Relaxed structures from a DFT study of the gas-phase protolysis TiF4 + (CH3)2NNH2 → Ti(CH3N(CH3)NH)F3 + HF

They can include metastable forms and fragments. Learned potentials proposed many of the starting structures.

A free molecule (2 C, 3 F, 7 H, 2 N and 1 Ti atoms, singlet), relaxed in ωB97X-D3(BJ):
15
pbc="F F F"
Ti -0.378 1.157 1.456
C 0.59 -1.514 0.014
H 1.67 -1.518 -0.189
H 0.091 -2.238 -0.655
H 0.422 -1.8 1.059
N 0.063 -0.164 -0.201
C 0.314 0.362 -1.544
H -0.043 1.399 -1.596
H -0.205 -0.248 -2.306
H 1.395 0.347 -1.744
N -1.243 0.03 0.267
H -2.007 -0.427 -0.213
F -1.745 1.75 2.421
F 0.714 0.294 2.565
F 0.363 2.569 0.666

The reactants' complex (2 C, 4 F, 8 H, 2 N and 1 Ti atoms, singlet), relaxed in ωB97X-D3(BJ):
17
pbc="F F F"
Ti 0.541 0.714 1.743
F 0.928 1.214 3.392
F -1.199 1.102 1.802
F 1.066 -0.974 1.873
F 1.622 1.786 0.864
C -0.992 -1.173 -0.248
H -1.861 -0.905 0.367
H -0.451 -1.999 0.232
H -1.336 -1.492 -1.249
N -0.103 -0.003 -0.363
C 1.088 -0.332 -1.161
H 0.795 -0.672 -2.17
H 1.712 0.565 -1.246
H 1.645 -1.133 -0.657
N -0.759 1.102 -0.989
H -1.48 1.423 -0.35
H -1.218 0.775 -1.84
